Relaxed structures: Cmc21 Rb2S3(100) on I-42d CuAlTe2(110)

2 cells of Rb2S3(100) on 3 of CuAlTe2(110), with [001] along [1-11]; the film is strained by +0.3% and −3.9% in the plane and +1.1% along its normal. The learned potential PET-MAD placed the film on the substrate, for up to three pairs of terminations. DFT then relaxed up to 6 Å on each side of the interface, with the rest of the substrate held and the rest of the film rigid, and the same atoms of each slab alone.

The interface (27 Al, 27 Cu, 40 Rb, 60 S and 54 Te atoms), relaxed in r2SCAN+rVV10:
208
Lattice="7.3394 0 0 0.1212 20.8014 0 0 0 50.4" pbc="T T F"
Te 7.248 2.566 6.533
Te 4.842 9.5 6.533
Te 2.436 16.433 6.533
Te 2.344 6.087 6.875
Te 7.277 13.021 6.875
Te 4.871 19.955 6.875
Cu 6.935 0.307 7.574
Cu 4.529 7.241 7.574
Cu 2.123 14.175 7.574
Al 1.873 3.648 7.666
Al 6.806 10.582 7.666
Al 4.4 17.515 7.666
Cu 6.497 3.397 8.827
Cu 4.091 10.33 8.827
Cu 1.685 17.264 8.827
Al 3.651 0.074 9.039
Te 6.152 5.999 9.047
Al 1.245 7.007 9.039
Te 3.746 12.933 9.047
Al 6.178 13.941 9.039
Te 1.34 19.867 9.047
Te 3.84 2.682 9.064
Te 1.434 9.616 9.064
Te 6.367 16.549 9.064
Te 0.058 2.599 11.126
Cu 2.492 3.472 11.109
Te 4.991 9.533 11.126
Cu 0.086 10.406 11.109
Te 2.585 16.466 11.126
Cu 5.019 17.339 11.109
Te 2.444 6.05 11.198
Al 4.923 6.899 11.169
Te 7.377 12.984 11.198
Al 2.517 13.833 11.169
Te 4.971 19.918 11.198
Al 7.45 20.767 11.169
Te 3.663 2.569 13.248
Te 1.257 9.503 13.248
Te 6.19 16.437 13.248
Cu 3.67 0 13.286
Al 6.136 3.467 13.286
Te 6.173 6.098 13.323
Cu 1.264 6.934 13.286
Al 3.73 10.401 13.286
Te 3.767 13.032 13.323
Cu 6.197 13.868 13.286
Al 1.324 17.334 13.286
Te 1.361 19.966 13.323
Cu 0 0 15.413
Al 2.467 3.467 15.413
Te 2.504 6.098 15.375
Cu 4.933 6.934 15.413
Al 0.061 10.401 15.413
Te 0.098 13.032 15.375
Cu 2.527 13.868 15.413
Al 4.994 17.334 15.413
Te 5.031 19.966 15.375
Te 7.333 2.569 15.451
Te 4.926 9.503 15.451
Te 2.52 16.437 15.451
Al 3.67 0 17.541
Cu 6.136 3.467 17.541
Te 6.13 6.036 17.503
Al 1.264 6.934 17.541
Cu 3.73 10.401 17.541
Te 3.724 12.97 17.503
Al 6.197 13.868 17.541
Cu 1.324 17.334 17.541
Te 1.317 19.904 17.503
Te 3.707 2.631 17.578
Te 1.301 9.565 17.578
Te 6.234 16.499 17.578
Te 7.348 2.604 19.639
Cu 2.41 3.512 19.604
Te 4.929 9.578 19.617
Te 2.473 6.062 19.73
Al 4.954 6.952 19.666
Cu 7.366 10.394 19.653
Te 7.374 12.966 19.721
Al 2.511 13.87 19.672
Te 2.59 16.508 19.653
Cu 5.045 17.28 19.718
Te 5.004 19.857 19.669
Al 0.127 20.767 19.674
Cu 3.713 0.02 21.702
Te 3.594 2.567 21.669
Al 3.578 10.452 21.709
Al 6.052 3.476 21.758
Te 6.285 6.087 21.787
Te 1.153 9.453 21.763
Te 6.295 16.354 21.776
Te 1.425 19.934 21.826
Te 3.718 13.059 21.851
Cu 6.212 13.756 21.888
Al 1.42 17.265 21.896
Cu 1.445 6.894 21.956
Cu 6.974 0.262 23.31
Cu 4.523 7.035 23.27
Al 2.368 3.448 23.799
Te 4.687 9.496 23.829
Al 7.133 10.451 23.799
Al 5.098 17.57 23.752
Te 4.883 20.102 23.891
Te 7.178 2.704 24.013
Cu 2.434 13.569 24.042
Te 2.728 16.384 24.035
Te 7.25 13.034 24.111
Te 2.455 5.993 24.183
S 0.496 8.905 25.426
S 3.291 2.146 25.458
S 6.504 17.194 25.53
S 3.535 12.504 25.668
Rb 2.333 19.744 26.307
Rb 4.764 4.712 26.788
Rb 6.05 0.849 26.93
S 6.374 8.399 26.86
Rb 3.114 9.498 27.071
S 2.059 2.41 27.183
Rb 6.387 11.555 27.178
Rb 4.805 14.935 27.153
S 5.597 18.211 27.168
Rb 1.316 15.886 27.338
Rb 0.995 5.895 27.392
S 2.321 12.672 27.379
S 7.13 18.866 28.408
S 3.239 1.565 28.66
S 7.239 8.738 28.725
S 3.561 12.143 28.983
S 6.98 3.376 29.178
S 3.57 6.889 29.182
S 3.462 17.541 29.224
S 7.152 13.855 29.282
Rb 0.858 0.641 30.84
Rb 2.619 4.068 30.797
S 2.334 7.328 30.821
Rb 6.326 16.691 30.82
S 5.867 3.002 30.915
Rb 6.329 6.253 30.892
Rb 4.651 9.66 30.914
Rb 0.974 11.15 30.894
S 5.925 13.448 30.921
Rb 2.669 14.582 30.92
S 2.267 17.812 30.928
Rb 4.662 20.092 30.851
S 7.076 3.483 32.555
S 3.431 6.909 32.552
S 7.137 13.884 32.555
S 3.492 17.31 32.552
S 3.396 1.707 32.98
S 7.113 8.683 32.98
S 3.457 12.108 32.98
S 7.173 19.083 32.98
Rb 6.252 1.057 34.655
S 2.241 2.173 34.655
Rb 4.593 4.452 34.654
Rb 0.942 5.933 34.656
S 5.955 8.223 34.653
Rb 2.624 9.337 34.655
Rb 6.313 11.458 34.655
S 2.302 12.574 34.655
Rb 4.653 14.853 34.654
Rb 1.002 16.334 34.656
S 6.015 18.624 34.653
Rb 2.684 19.737 34.655
S 3.401 1.709 36.326
S 7.107 8.684 36.329
S 3.462 12.11 36.326
S 7.167 19.084 36.329
S 7.083 3.482 36.755
S 3.426 6.908 36.755
S 7.143 13.883 36.755
S 3.487 17.308 36.755
Rb 0.912 0.733 38.43
S 5.924 3.023 38.427
Rb 2.593 4.136 38.429
Rb 6.283 6.257 38.429
S 2.272 7.374 38.429
Rb 4.623 9.652 38.428
Rb 0.972 11.134 38.43
S 5.985 13.424 38.427
Rb 2.654 14.537 38.429
Rb 6.343 16.658 38.429
S 2.332 17.774 38.429
Rb 4.683 20.053 38.428
S 7.096 3.395 40.125
S 3.448 7 40.124
S 7.156 13.796 40.125
S 3.508 17.4 40.124
S 3.453 1.685 40.508
S 7.168 8.705 40.506
S 3.513 12.086 40.508
S 7.228 19.106 40.506
Rb 4.637 4.534 41.994
Rb 0.986 5.847 42.004
Rb 4.698 14.934 41.994
Rb 1.047 16.247 42.004
S 2.286 2.321 42.127
S 5.999 8.072 42.123
S 2.346 12.721 42.127
S 6.059 18.473 42.123
Rb 6.337 0.914 42.514
Rb 2.719 9.478 42.518
Rb 6.398 11.314 42.514
Rb 2.78 19.879 42.518
S 3.429 2.176 43.841
S 7.14 8.236 43.835
S 3.489 12.577 43.841
S 7.2 18.637 43.835

The strained slab of Cmc21 Rb2S3(100) alone (40 Rb and 60 S atoms), relaxed in r2SCAN+rVV10:
100
Lattice="7.3394 0 0 0.1212 20.8014 0 0 0 32" pbc="T T F"
S 3.4 2.15 6.84
S 7.115 8.243 6.841
S 3.461 12.551 6.84
S 7.176 18.644 6.841
Rb 6.32 0.909 8.14
Rb 2.703 9.476 8.136
Rb 6.38 11.31 8.139
Rb 2.763 19.877 8.137
S 2.271 2.313 8.56
S 5.982 8.077 8.558
S 2.332 12.714 8.56
S 6.042 18.478 8.558
Rb 4.629 4.524 8.672
Rb 0.975 5.85 8.665
Rb 4.689 14.925 8.673
Rb 1.036 16.25 8.664
S 3.461 1.654 10.162
S 7.171 8.728 10.165
S 3.522 12.054 10.162
S 7.231 19.128 10.165
S 7.098 3.384 10.546
S 3.448 6.998 10.545
S 7.159 13.784 10.546
S 3.508 17.399 10.545
Rb 0.904 0.697 12.214
S 5.892 3.028 12.229
Rb 2.603 4.114 12.234
Rb 6.292 6.27 12.232
S 2.246 7.361 12.229
Rb 4.621 9.678 12.217
Rb 0.965 11.097 12.214
S 5.953 13.429 12.229
Rb 2.664 14.515 12.234
Rb 6.352 16.671 12.232
S 2.307 17.762 12.229
Rb 4.682 20.079 12.217
S 7.07 3.478 13.901
S 3.425 6.904 13.898
S 7.131 13.879 13.901
S 3.486 17.304 13.898
S 3.39 1.702 14.326
S 7.107 8.677 14.326
S 3.45 12.102 14.326
S 7.167 19.078 14.326
Rb 6.246 1.051 16
S 2.235 2.168 16.001
Rb 4.586 4.447 15.999
Rb 0.936 5.928 16.002
S 5.948 8.218 15.999
Rb 2.617 9.331 16
Rb 6.307 11.452 16
S 2.296 12.569 16.001
Rb 4.647 14.847 15.999
Rb 0.996 16.329 16.002
S 6.009 18.619 15.999
Rb 2.678 19.732 16
S 3.395 1.703 17.672
S 7.1 8.678 17.675
S 3.455 12.104 17.672
S 7.161 19.079 17.675
S 7.076 3.477 18.101
S 3.42 6.902 18.101
S 7.137 13.878 18.101
S 3.481 17.303 18.101
Rb 0.905 0.728 19.776
S 5.918 3.018 19.773
Rb 2.587 4.131 19.775
Rb 6.277 6.252 19.775
S 2.265 7.368 19.775
Rb 4.617 9.647 19.774
Rb 0.966 11.128 19.776
S 5.979 13.418 19.773
Rb 2.648 14.532 19.775
Rb 6.337 16.652 19.775
S 2.326 17.769 19.775
Rb 4.677 20.048 19.774
S 7.09 3.389 21.471
S 3.442 6.994 21.47
S 7.15 13.79 21.471
S 3.502 17.395 21.47
S 3.446 1.68 21.854
S 7.162 8.7 21.852
S 3.507 12.08 21.854
S 7.222 19.1 21.852
Rb 4.631 4.528 23.34
Rb 4.692 14.929 23.34
Rb 0.98 5.841 23.35
Rb 1.041 16.242 23.35
S 2.279 2.315 23.473
S 5.993 8.067 23.469
S 2.34 12.716 23.473
S 6.053 18.468 23.469
Rb 6.331 0.908 23.86
Rb 2.713 9.473 23.864
Rb 6.392 11.309 23.86
Rb 2.774 19.873 23.864
S 3.422 2.171 25.187
S 7.133 8.231 25.18
S 3.483 12.572 25.187
S 7.194 18.632 25.18
